Relaxed structures from a DFT study of O2 on Se's site in free-standing monolayer InSe

They can include metastable forms and reference structures, such as a clean host or a free molecule. Learned potentials proposed many of the starting structures, and made any amorphous part.

A slab (In72O2Se71, charge +2), relaxed in HSE06:
145
Lattice="24.2335 0 0 -12.1167 20.9868 0 0 0 21" pbc="T T F"
Se -0.041 2.136 7.591
Se 19.932 2.172 7.609
Se 18.134 5.898 7.748
Se 16.043 2.315 7.784
Se 5.985 19.742 7.758
Se 12.036 2.341 7.946
In 22.057 3.469 7.909
Se 14.1 5.838 7.917
Se 2.015 5.943 7.887
Se -1.991 5.981 7.86
Se -4.041 9.369 7.898
Se -0.007 9.393 7.891
Se 16.144 9.357 7.924
Se 2.016 12.843 7.942
Se -2.035 12.864 7.939
Se -0.033 16.339 7.94
Se 4.013 16.301 7.915
Se 8.086 16.295 7.937
Se 10.175 19.747 7.858
Se 1.957 19.811 7.891
Se 7.971 2.353 8.03
Se 6.041 5.835 8.006
Se 10.064 5.828 7.996
Se 4.037 9.311 8.014
Se 8.074 9.319 7.993
Se 12.108 9.328 7.969
Se 6.058 12.811 7.964
Se 10.102 12.811 7.975
Se 14.14 12.827 7.971
Se -6.069 12.853 7.952
Se -8.092 16.344 8.002
Se 12.136 16.29 7.965
Se -4.072 16.36 7.97
Se -10.145 19.827 8.026
Se -2.085 19.847 7.976
Se -6.122 19.87 8.004
Se 3.825 2.407 8.37
In 18.033 3.558 8.942
In 1.599 3.642 8.953
In 8.044 20.798 8.976
In 14.083 3.495 9.148
In 16.125 7.016 9.132
In 20.085 7.038 9.095
In 6.035 17.462 9.141
In 4.013 20.968 9.064
In 12.083 0.003 9.192
In 10.044 3.5 9.25
In 12.101 7.001 9.22
In 0.092 7.144 9.217
In -6.07 10.52 9.182
In -2.027 10.54 9.177
In 2.014 10.536 9.208
In 6.071 10.503 9.248
In 10.1 10.488 9.241
In 14.128 10.496 9.218
In -4.053 14.021 9.21
In -0.007 14.014 9.199
In 4.04 13.992 9.207
In 8.079 13.971 9.221
In 12.119 13.963 9.237
In 16.15 13.995 9.235
In 10.106 17.431 9.194
In -6.074 17.517 9.249
In -2.039 17.506 9.218
In 2.002 17.49 9.173
In 8.033 0.012 9.27
In 6.039 3.572 9.342
In 4.064 7.004 9.284
In 8.076 7.009 9.268
In 14.114 17.463 9.26
In -8.137 20.911 9.336
In 12.051 20.935 9.28
O 0.64 3.771 10.802
In 18.248 3.574 11.713
In 8.164 20.879 11.748
In 16.207 0.009 11.864
In -4.002 6.953 11.882
In 16.194 6.987 11.941
In 6.084 17.519 11.946
In 12.145 0.008 11.99
In -1.224 3.45 11.975
In 14.204 3.494 11.951
In 12.146 6.992 12.02
In 0.134 7.081 12.002
In -6.029 10.474 11.985
In -1.991 10.509 11.976
In 2.038 10.539 12.01
In 6.079 10.505 12.047
In 10.117 10.492 12.043
In 14.156 10.481 12.019
In -8.066 13.978 12.037
In -4.029 13.995 12.009
In 0.016 14.013 12.001
In 4.064 14.02 12.007
In 8.093 13.995 12.022
In 12.13 13.97 12.039
In -2.006 17.499 12.019
In 2.041 17.509 11.973
In 10.139 17.487 12
In 8.086 -0.001 12.071
In 0.043 0.14 12.127
In 10.121 3.495 12.054
In 6.112 3.557 12.12
In 4.076 6.964 12.093
In 8.105 7.009 12.074
In -6.042 17.484 12.054
In 14.119 17.48 12.064
In -8.062 20.863 12.108
Se 20.639 2.438 12.427
In 1.823 3.382 12.537
O 0.131 2.15 12.882
Se -1.869 5.728 13.038
Se 16.347 2.354 13.087
Se 18.26 5.767 13.144
Se 6.147 19.909 13.128
Se 12.195 2.341 13.243
Se 14.205 5.812 13.219
Se -3.981 9.241 13.187
Se 16.201 9.287 13.233
Se -2.002 12.82 13.247
Se 4.077 16.373 13.228
Se 8.089 16.365 13.23
Se 2.1 19.864 13.191
Se 10.104 19.882 13.207
Se 4.01 2.286 13.266
Se 8.094 2.329 13.344
Se 10.133 5.83 13.297
Se 4.028 9.325 13.272
Se 8.092 9.34 13.311
Se 12.145 9.315 13.283
Se 0.022 9.365 13.276
Se -6.03 12.792 13.262
Se 6.065 12.846 13.281
Se 10.102 12.828 13.291
Se 14.154 12.805 13.289
Se 2.04 12.859 13.263
Se -8.077 16.323 13.293
Se -4.017 16.316 13.283
Se 0.032 16.346 13.252
Se 12.108 16.311 13.301
Se -1.98 19.834 13.276
Se 2.01 5.841 13.409
Se 6.083 5.86 13.388
Se -10.145 19.838 13.353
Se -6.027 19.799 13.368

A slab (In72O2Se71, charge +1, net moment 1 μB), relaxed in HSE06:
145
Lattice="24.2335 0 0 -12.1167 20.9868 0 0 0 21" pbc="T T F"
Se -0.081 2.208 7.572
Se 2.068 6.013 7.656
Se 4.071 2.313 7.92
Se 0.007 9.367 7.949
Se -10.105 19.791 7.924
Se -6.054 19.812 7.949
Se 6.026 19.79 7.94
Se 10.097 19.779 7.934
Se 8.071 2.335 7.986
Se 12.11 2.333 8.005
Se 16.142 2.322 7.986
Se 6.07 5.845 7.981
Se 10.102 5.829 8.01
Se 14.138 5.824 8.013
Se 18.171 5.831 7.974
Se -1.969 5.858 8.049
Se -4.035 9.331 7.979
Se 4.055 9.338 8.015
Se 8.089 9.33 8.005
Se 12.122 9.321 8.021
Se 16.159 9.323 8.012
Se -6.06 12.817 8.007
Se -2.022 12.832 7.988
Se 2.024 12.843 7.981
Se 6.066 12.825 8.005
Se 10.1 12.815 8.015
Se 14.139 12.812 8.013
Se -8.082 16.311 7.994
Se -4.041 16.319 7.986
Se -0.006 16.325 7.992
Se 4.032 16.315 7.991
Se 8.078 16.309 7.999
Se 12.117 16.296 7.984
Se -2.024 19.82 7.985
Se 2.009 19.817 7.99
Se 20.176 2.301 8.055
In 1.911 3.585 8.594
In -1.888 3.438 8.996
In 0.001 0.025 9.122
In 6.058 3.517 9.218
In 18.131 3.512 9.228
In 0.151 7.022 9.17
In 4.016 6.976 9.203
In 20.171 7.015 9.222
In -2.008 10.501 9.23
In 2.021 10.519 9.231
In -4.038 13.993 9.25
In 0.001 13.994 9.244
In -6.059 17.488 9.23
In -2.026 17.489 9.244
In 2.014 17.483 9.246
In 6.049 17.473 9.237
In 10.106 17.467 9.235
In 14.127 17.477 9.228
In 8.061 20.881 9.192
In -8.091 20.951 9.176
In -4.048 20.981 9.228
In -0.01 20.981 9.249
In 4.034 20.967 9.233
In 10.088 3.496 9.258
In 14.126 3.491 9.261
In 8.088 7.005 9.257
In 12.118 6.992 9.272
In 16.151 6.997 9.259
In -6.054 10.491 9.26
In 6.076 10.5 9.265
In 10.103 10.488 9.274
In 14.138 10.488 9.274
In 4.041 13.988 9.252
In 8.081 13.983 9.267
In 12.12 13.977 9.265
In 16.155 13.984 9.263
O 1.223 3.922 10.44
In -0.002 0.205 11.935
In -1.729 3.326 11.943
In 6.004 3.512 12.012
In 18.194 3.504 12.024
In 3.977 6.918 12.025
In 0.143 7.004 11.962
In 20.204 6.963 12.015
In -2.005 10.485 12.028
In 2.018 10.501 12.029
In -4.039 13.99 12.049
In 0.001 13.988 12.046
In -6.067 17.492 12.031
In -2.029 17.489 12.044
In 2.017 17.484 12.047
In 6.058 17.48 12.039
In 10.13 17.519 12.036
In 14.101 17.528 12.03
In 8.072 20.89 11.982
In -8.101 20.95 11.967
In -4.06 20.984 12.027
In -0.01 20.982 12.047
In 4.044 20.97 12.034
In 10.072 3.493 12.059
In 14.143 3.488 12.062
In 8.074 6.996 12.057
In 12.117 6.988 12.073
In 16.164 6.987 12.062
In -6.043 10.476 12.062
In 6.063 10.481 12.061
In 10.099 10.488 12.075
In 14.142 10.488 12.075
In -8.084 13.998 12.063
In 4.041 13.984 12.053
In 8.085 13.995 12.067
In 12.12 13.99 12.065
In 1.738 3.44 12.307
O -0.029 2.265 12.562
Se -1.896 5.697 13.048
Se 20.345 2.312 13.076
Se 3.906 2.313 13.195
Se -10.176 19.925 13.221
Se 10.171 19.913 13.227
Se 8.009 2.332 13.278
Se 12.108 2.328 13.303
Se 16.203 2.32 13.289
Se 6.026 5.818 13.281
Se 10.085 5.82 13.315
Se 14.152 5.817 13.317
Se 18.215 5.808 13.301
Se -4.001 9.274 13.288
Se 0.007 9.299 13.27
Se 4.018 9.273 13.252
Se 8.075 9.316 13.325
Se 12.122 9.319 13.326
Se 16.173 9.312 13.318
Se -6.054 12.816 13.304
Se -2.019 12.808 13.293
Se 2.019 12.818 13.303
Se 6.058 12.82 13.312
Se 10.101 12.827 13.323
Se 14.139 12.826 13.322
Se -4.054 16.328 13.296
Se -0.007 16.323 13.297
Se 4.043 16.323 13.299
Se 12.12 16.34 13.307
Se -8.106 16.361 13.283
Se 8.102 16.357 13.289
Se -6.098 19.837 13.273
Se -2.042 19.827 13.293
Se 2.022 19.824 13.294
Se 6.068 19.817 13.301
Se 1.979 5.812 13.428

A slab (In72O2Se71, charge +1, net moment 1 μB), relaxed in HSE06:
145
Lattice="24.2335 0 0 -12.1167 20.9868 0 0 0 21" pbc="T T F"
Se -0.077 2.18 7.57
Se 20.072 2.254 7.84
Se 2.039 5.978 7.799
Se 16.092 2.321 7.886
Se -1.973 5.901 7.94
Se 18.161 5.857 7.862
Se -4.033 9.358 7.931
Se 0.004 9.398 7.914
Se 1.981 19.818 7.945
Se 6.005 19.771 7.859
Se 10.122 19.774 7.908
Se 12.07 2.342 7.979
Se 8.015 2.352 8.016
Se 6.056 5.849 8.006
Se 10.085 5.835 8.009
Se 14.125 5.836 7.966
Se 4.046 9.329 8.027
Se 8.083 9.331 8.007
Se 12.119 9.329 7.999
Se 16.157 9.341 7.97
Se -6.062 12.839 7.984
Se 2.022 12.849 7.971
Se 6.063 12.824 7.993
Se 10.103 12.819 8.002
Se 14.141 12.824 7.998
Se -2.028 12.858 7.968
Se -8.087 16.331 8.006
Se -4.058 16.347 7.984
Se -0.02 16.338 7.972
Se 4.023 16.314 7.961
Se 8.082 16.308 7.974
Se 12.125 16.301 7.983
Se -10.119 19.807 7.973
Se -2.058 19.84 7.987
Se -6.091 19.85 7.984
Se 3.926 2.381 8.176
In 22.181 3.428 8.738
In 1.712 3.616 8.805
In 18.094 3.524 9.098
In 20.156 7.021 9.143
In 8.041 20.875 9.1
In 12.095 0.005 9.223
In 24.206 0.016 9.182
In 14.111 3.496 9.204
In 12.119 6.998 9.247
In 16.157 7.001 9.193
In 0.084 7.094 9.187
In -6.052 10.502 9.221
In -2.017 10.524 9.203
In 2.012 10.53 9.228
In 14.142 10.493 9.248
In -4.046 14.013 9.234
In -0.003 14.01 9.228
In 4.042 13.998 9.237
In 8.082 13.986 9.249
In -6.069 17.51 9.246
In -2.034 17.504 9.236
In 2.009 17.493 9.215
In 6.044 17.479 9.196
In 10.103 17.466 9.221
In 4.024 20.975 9.153
In 8.047 0.011 9.256
In 10.065 3.502 9.257
In 6.042 3.554 9.293
In 4.035 6.994 9.258
In 8.083 7.013 9.27
In 6.074 10.507 9.264
In 10.106 10.494 9.263
In -8.077 13.993 9.254
In 12.122 13.978 9.256
In 14.12 17.479 9.25
In -8.123 20.938 9.264
O 0.853 3.851 10.655
In -1.328 3.417 11.594
In 18.271 3.508 11.882
In -3.973 6.929 11.93
In 8.108 20.939 11.886
In 12.126 0.007 12.021
In 16.185 0.003 11.954
In 0.01 0.183 12.016
In 14.187 3.493 12.005
In 0.131 7.049 11.975
In 12.145 6.991 12.048
In 16.208 6.977 11.998
In -6.019 10.463 12.023
In -1.994 10.492 12.003
In 2.024 10.521 12.029
In 14.161 10.484 12.048
In -4.032 13.995 12.033
In 0.008 14.004 12.029
In 4.054 14.009 12.037
In -6.057 17.495 12.049
In -2.019 17.499 12.036
In 2.029 17.502 12.015
In 6.074 17.51 11.999
In 10.131 17.519 12.022
In -8.092 20.912 12.044
In 8.068 0.005 12.056
In 6.06 3.546 12.078
In 10.099 3.499 12.061
In 4.03 6.949 12.073
In 8.095 7.009 12.073
In 6.074 10.5 12.062
In 10.115 10.495 12.064
In -8.069 13.989 12.055
In 8.092 14.004 12.05
In 12.129 13.987 12.056
In 14.109 17.512 12.053
In 1.76 3.424 12.462
O 0.034 2.214 12.677
Se 20.542 2.413 12.748
Se -1.849 5.634 12.956
Se 3.953 2.311 13.23
Se 16.28 2.341 13.19
Se 18.262 5.784 13.211
Se -3.978 9.239 13.229
Se 2.058 19.849 13.247
Se 6.104 19.868 13.222
Se 10.134 19.905 13.215
Se 8.054 2.337 13.32
Se 12.157 2.341 13.272
Se 10.119 5.831 13.309
Se 14.192 5.818 13.264
Se 6.063 5.85 13.348
Se 0.014 9.336 13.283
Se 4.027 9.31 13.272
Se 8.09 9.336 13.324
Se 12.142 9.32 13.305
Se 16.197 9.295 13.272
Se -6.037 12.799 13.282
Se -2.01 12.815 13.271
Se 2.03 12.844 13.288
Se 6.065 12.841 13.303
Se 10.105 12.832 13.311
Se 14.151 12.816 13.307
Se -8.091 16.344 13.292
Se -4.037 16.326 13.293
Se 0.011 16.339 13.279
Se 12.112 16.331 13.307
Se 4.06 16.355 13.269
Se 8.096 16.366 13.266
Se -6.067 19.826 13.327
Se -2.013 19.837 13.289
Se -10.171 19.888 13.288
Se 1.997 5.851 13.43

A slab (In72O2Se71), relaxed in HSE06:
145
Lattice="24.2335 0 0 -12.1167 20.9868 0 0 0 21" pbc="T T F"
Se -0.102 2.255 7.569
Se 2.043 6.02 7.605
Se 4.091 2.302 7.832
Se 20.174 2.324 7.885
Se -1.985 5.828 7.919
Se 18.183 5.829 7.95
Se -0.002 9.345 7.934
Se 2.02 12.84 7.949
Se -10.102 19.806 7.893
Se -6.054 19.816 7.926
Se 6.039 19.811 7.923
Se 10.089 19.811 7.915
Se 8.07 2.342 7.963
Se 12.112 2.34 7.974
Se 16.153 2.337 7.963
Se 6.049 5.844 7.968
Se 10.095 5.835 7.979
Se 14.139 5.832 7.981
Se -4.037 9.32 7.953
Se 4.047 9.334 7.987
Se 8.081 9.333 7.974
Se 12.118 9.327 7.988
Se 16.157 9.324 7.979
Se -6.062 12.819 7.975
Se -2.023 12.832 7.954
Se 6.062 12.83 7.975
Se 10.096 12.824 7.984
Se 14.135 12.82 7.981
Se -8.086 16.318 7.962
Se -4.042 16.322 7.954
Se -0.005 16.328 7.96
Se 4.034 16.323 7.959
Se 8.079 16.323 7.965
Se 12.112 16.314 7.954
Se -2.022 19.825 7.954
Se 2.01 19.824 7.957
In 1.929 3.58 8.542
In 0.001 0.072 9.079
In -1.952 3.442 9.062
In 0.087 6.961 9.136
In -8.094 20.978 9.142
In 8.07 0 9.198
In 12.112 0.002 9.216
In 20.181 0.003 9.153
In 6.032 3.504 9.188
In 10.09 3.501 9.227
In 14.14 3.496 9.228
In 18.197 3.491 9.193
In -4.008 6.977 9.187
In 3.965 6.961 9.176
In 8.073 7.004 9.226
In 12.119 6.994 9.237
In 16.172 6.988 9.224
In -6.046 10.482 9.225
In -2.013 10.492 9.198
In 2.005 10.506 9.199
In 6.062 10.5 9.232
In 10.096 10.493 9.239
In 14.142 10.49 9.238
In -8.078 13.99 9.227
In -4.037 13.992 9.215
In -0.002 13.993 9.21
In 4.034 13.994 9.217
In 8.076 13.998 9.231
In 12.116 13.993 9.229
In -6.061 17.491 9.199
In -2.025 17.493 9.21
In 2.016 17.493 9.212
In 6.054 17.496 9.204
In 10.1 17.502 9.202
In 14.124 17.498 9.195
In 4.039 20.984 9.201
O 1.528 4.024 10.433
In -0.005 0.257 11.892
In -1.787 3.343 11.853
In 0.078 6.952 11.935
In -8.106 20.979 11.938
In 8.058 0.003 11.995
In 12.111 0.003 12.014
In 16.167 0.001 12
In 20.195 0.011 11.951
In 5.976 3.501 11.985
In 10.073 3.498 12.026
In 14.157 3.493 12.027
In 18.262 3.485 11.993
In -3.976 6.926 11.984
In 3.93 6.906 11.995
In 8.06 6.996 12.023
In 12.119 6.99 12.037
In 16.185 6.98 12.024
In -6.036 10.468 12.025
In -2.011 10.478 11.994
In 2.003 10.491 11.995
In 6.049 10.483 12.027
In 10.093 10.494 12.039
In 14.145 10.491 12.037
In -8.083 14.005 12.027
In -4.038 13.99 12.013
In -0.002 13.987 12.011
In 4.035 13.992 12.017
In 8.081 14.012 12.031
In 12.116 14.007 12.029
In -6.07 17.497 11.997
In -2.029 17.494 12.01
In 2.019 17.494 12.011
In 6.063 17.503 12.003
In 14.097 17.549 11.995
In 10.125 17.555 12
In 1.743 3.449 12.32
O -0.028 2.303 12.517
Se -1.911 5.682 13.128
Se 3.919 2.306 13.22
Se 8.009 2.339 13.241
Se 16.213 2.336 13.245
Se 20.346 2.334 13.182
Se 6.009 5.82 13.235
Se -4.005 9.267 13.246
Se -0.002 9.287 13.224
Se 4.011 9.275 13.218
Se -8.111 16.368 13.246
Se -6.099 19.841 13.234
Se 6.082 19.838 13.249
Se -10.181 19.942 13.18
Se 10.168 19.945 13.175
Se 12.111 2.336 13.267
Se 10.081 5.828 13.28
Se 14.153 5.826 13.278
Se 18.223 5.808 13.257
Se 8.069 9.321 13.288
Se 12.119 9.326 13.287
Se 16.17 9.315 13.279
Se -6.057 12.819 13.265
Se -2.021 12.812 13.258
Se 2.016 12.819 13.266
Se 6.056 12.828 13.273
Se 10.098 12.836 13.282
Se 14.135 12.833 13.282
Se -4.055 16.331 13.259
Se -0.006 16.327 13.259
Se 4.045 16.332 13.261
Se 8.104 16.371 13.253
Se 12.114 16.356 13.267
Se -2.039 19.832 13.259
Se 2.024 19.831 13.26
Se 1.954 5.832 13.431

A slab (In72O2Se71, charge -1, net moment 1 μB), relaxed in HSE06:
145
Lattice="24.2335 0 0 -12.1167 20.9868 0 0 0 21" pbc="T T F"
Se 0 2.343 7.605
Se 4.14 2.275 7.703
Se 20.094 2.275 7.703
Se -2.053 5.819 7.792
Se 2.054 5.819 7.792
Se -10.082 19.816 7.791
Se -6.021 19.779 7.833
Se 6.022 19.779 7.834
Se 10.082 19.816 7.791
Se 8.1 2.321 7.869
Se 12.117 2.321 7.891
Se 16.134 2.321 7.87
Se 6.051 5.835 7.914
Se 10.1 5.827 7.897
Se 14.134 5.827 7.897
Se 18.183 5.835 7.915
Se 8.077 9.33 7.916
Se 12.117 9.331 7.916
Se 16.157 9.33 7.916
Se -6.056 12.806 7.926
Se -2.007 12.759 7.934
Se 2.008 12.759 7.934
Se 6.056 12.806 7.927
Se 10.097 12.826 7.911
Se 14.137 12.827 7.911
Se -8.078 16.314 7.885
Se -4.023 16.276 7.896
Se 0 16.275 7.91
Se 4.024 16.276 7.897
Se 8.078 16.314 7.885
Se 12.117 16.324 7.869
Se -2.007 19.789 7.878
Se 2.007 19.789 7.878
Se -4.037 9.296 7.953
Se 4.037 9.296 7.953
Se 0 9.154 8.074
In 2.077 3.408 8.915
In 22.157 3.408 8.915
In 0 0.082 8.962
In -8.054 20.983 9.049
In 8.055 20.983 9.049
In 6.046 3.465 9.108
In 10.097 3.488 9.145
In 14.137 3.488 9.145
In 18.187 3.465 9.108
In 12.117 14.011 9.15
In -10.101 17.526 9.104
In -6.044 17.474 9.123
In -2.015 17.464 9.146
In 2.016 17.464 9.146
In 6.045 17.474 9.124
In 10.101 17.526 9.104
In -4.034 20.969 9.112
In 0 20.969 9.136
In 4.034 20.969 9.112
In -3.99 6.941 9.182
In 3.991 6.941 9.181
In 8.076 6.988 9.155
In 12.117 6.989 9.156
In 16.158 6.988 9.155
In -1.993 10.421 9.205
In 1.993 10.421 9.205
In 6.051 10.473 9.185
In 10.094 10.496 9.167
In 14.14 10.496 9.167
In 18.183 10.473 9.185
In 0 13.945 9.179
In -8.074 13.997 9.16
In -4.019 13.952 9.17
In 4.019 13.952 9.171
In 8.075 13.996 9.16
In 0 6.605 9.271
O 0 5.122 10.909
In -1.678 3.638 11.657
In 1.677 3.637 11.656
In 0 0.362 11.755
In 8.061 0.002 11.911
In 16.173 0.001 11.912
In 4.022 0.087 11.85
In 20.212 0.087 11.851
In 5.947 3.469 11.911
In 10.075 3.489 11.943
In 14.159 3.489 11.943
In 18.287 3.469 11.912
In 8.077 6.986 11.95
In 16.157 6.986 11.95
In 12.117 14.042 11.949
In -6.069 17.515 11.92
In -2.024 17.483 11.945
In 2.024 17.483 11.945
In 6.069 17.515 11.921
In -10.135 17.617 11.903
In 10.135 17.617 11.903
In 0 20.98 11.934
In -3.981 6.928 11.996
In 3.982 6.928 11.996
In 12.117 6.989 11.955
In -2.023 10.454 11.995
In 2.023 10.454 11.995
In 6.056 10.481 11.983
In 10.096 10.507 11.966
In 14.138 10.507 11.966
In 18.177 10.481 11.983
In -8.09 14.034 11.958
In -4.033 13.981 11.97
In 0 13.965 11.98
In 4.033 13.981 11.97
In 8.09 14.033 11.959
O 0 2.43 12.223
In 0 6.759 12.332
Se 3.857 2.385 13.053
Se 20.377 2.385 13.054
Se -6.101 19.855 13.14
Se 6.101 19.855 13.14
Se -10.186 20.006 13.061
Se 10.186 20.006 13.06
Se 8.025 2.332 13.153
Se 12.117 2.327 13.182
Se 16.209 2.332 13.153
Se 6.069 5.799 13.176
Se 10.099 5.819 13.204
Se 14.135 5.819 13.204
Se 18.165 5.799 13.176
Se -4.05 9.287 13.235
Se 0 9.288 13.248
Se 4.05 9.287 13.235
Se 8.09 9.32 13.219
Se 12.117 9.329 13.209
Se 16.144 9.32 13.219
Se -6.076 12.839 13.212
Se -2.023 12.809 13.239
Se 2.024 12.809 13.239
Se 6.076 12.839 13.212
Se 10.107 12.854 13.205
Se 14.127 12.854 13.205
Se -4.057 16.333 13.192
Se 0 16.32 13.202
Se 4.058 16.333 13.192
Se -8.123 16.4 13.162
Se 8.123 16.4 13.162
Se 12.117 16.397 13.169
Se -2.032 19.825 13.179
Se 2.033 19.825 13.18
Se -2.132 5.664 13.395
Se 2.133 5.664 13.395

A slab (In72O2Se71, charge -1, net moment 1 μB), relaxed in HSE06:
145
Lattice="24.2335 0 0 -12.1167 20.9868 0 0 0 21" pbc="T T F"
Se -0.091 2.263 7.573
Se 2.037 6.012 7.584
Se 4.096 2.295 7.797
Se 8.071 2.338 7.942
Se 16.152 2.335 7.939
Se 20.172 2.321 7.863
Se -1.987 5.832 7.897
Se 18.181 5.827 7.927
Se -4.039 9.32 7.929
Se -0.003 9.344 7.913
Se -2.024 12.83 7.93
Se 2.019 12.838 7.925
Se -8.086 16.316 7.939
Se -4.041 16.319 7.931
Se -0.005 16.326 7.936
Se 4.033 16.32 7.935
Se 8.078 16.32 7.941
Se 12.111 16.313 7.931
Se -10.097 19.804 7.872
Se -6.053 19.812 7.908
Se -2.021 19.822 7.93
Se 2.009 19.822 7.933
Se 6.037 19.808 7.9
Se 10.085 19.808 7.888
Se 12.111 2.337 7.951
Se 6.044 5.838 7.952
Se 10.092 5.832 7.955
Se 14.136 5.829 7.957
Se 4.045 9.331 7.963
Se 8.078 9.33 7.95
Se 12.115 9.325 7.964
Se 16.155 9.323 7.955
Se -6.062 12.818 7.952
Se 6.06 12.827 7.951
Se 10.095 12.822 7.96
Se 14.133 12.819 7.957
In 1.945 3.576 8.539
In 20.182 0 9.13
In 0.001 0.062 9.068
In -1.962 3.446 9.053
In 0.084 6.96 9.115
In -8.094 20.981 9.124
In 12.111 -0.001 9.192
In 6.027 3.496 9.171
In 10.089 3.499 9.205
In 14.138 3.494 9.205
In 18.197 3.489 9.172
In -4.01 6.977 9.166
In 3.956 6.955 9.158
In 8.069 7 9.203
In 12.115 6.991 9.212
In 16.17 6.986 9.199
In -6.048 10.481 9.202
In -2.016 10.49 9.175
In 2.007 10.504 9.176
In 6.059 10.496 9.209
In 10.093 10.491 9.214
In 14.139 10.488 9.213
In -4.038 13.989 9.191
In -0.002 13.99 9.186
In 4.033 13.991 9.193
In 8.074 13.996 9.208
In 12.115 13.993 9.205
In 16.154 13.989 9.205
In -6.062 17.487 9.177
In -2.026 17.49 9.187
In 2.016 17.49 9.188
In 6.053 17.493 9.18
In 10.099 17.502 9.179
In 14.124 17.498 9.175
In -4.046 20.984 9.177
In 4.039 20.982 9.177
O 1.652 4.042 10.441
In 4.012 -0.001 11.924
In 20.197 0.008 11.93
In -0.003 0.266 11.887
In -1.785 3.342 11.852
In 0.079 6.946 11.919
In 8.06 0.001 11.976
In 12.111 0.001 11.993
In 16.167 0 11.979
In 5.97 3.488 11.973
In 10.074 3.493 12.007
In 14.156 3.489 12.007
In 18.258 3.481 11.975
In -3.977 6.93 11.967
In 3.92 6.902 11.979
In 8.057 6.992 12.002
In 12.116 6.988 12.014
In 16.182 6.979 12.002
In -6.037 10.469 12.005
In -2.013 10.477 11.973
In 2.005 10.489 11.974
In 6.045 10.481 12.007
In 10.09 10.492 12.016
In 14.142 10.489 12.014
In -8.083 14.003 12.007
In -4.039 13.988 11.992
In -0.002 13.985 11.988
In 4.034 13.99 11.995
In 8.077 14.01 12.01
In 12.114 14.006 12.006
In -10.132 17.549 11.978
In -6.07 17.493 11.977
In -2.028 17.491 11.988
In 2.019 17.492 11.989
In 6.062 17.5 11.981
In 10.121 17.555 11.98
In 1.751 3.445 12.335
O -0.025 2.311 12.512
Se -1.917 5.69 13.113
Se 3.934 2.297 13.229
Se 8.016 2.334 13.222
Se 12.113 2.331 13.248
Se 16.208 2.332 13.226
Se 20.337 2.331 13.164
Se 6.007 5.818 13.21
Se 18.219 5.808 13.233
Se -4.008 9.273 13.227
Se -0.003 9.287 13.2
Se 4.011 9.277 13.2
Se -6.056 12.818 13.245
Se -2.021 12.811 13.237
Se 2.015 12.819 13.244
Se -4.053 16.327 13.238
Se -0.006 16.324 13.237
Se 4.044 16.329 13.239
Se -8.107 16.362 13.228
Se 8.099 16.366 13.233
Se 12.113 16.353 13.243
Se -6.096 19.836 13.211
Se -2.036 19.827 13.239
Se 2.024 19.827 13.238
Se 6.08 19.835 13.226
Se -10.176 19.936 13.162
Se 10.163 19.939 13.158
Se 10.08 5.826 13.257
Se 14.15 5.824 13.255
Se 8.067 9.32 13.265
Se 12.117 9.324 13.264
Se 16.168 9.314 13.255
Se 6.053 12.826 13.252
Se 10.096 12.834 13.259
Se 14.133 12.831 13.259
Se 1.951 5.842 13.427
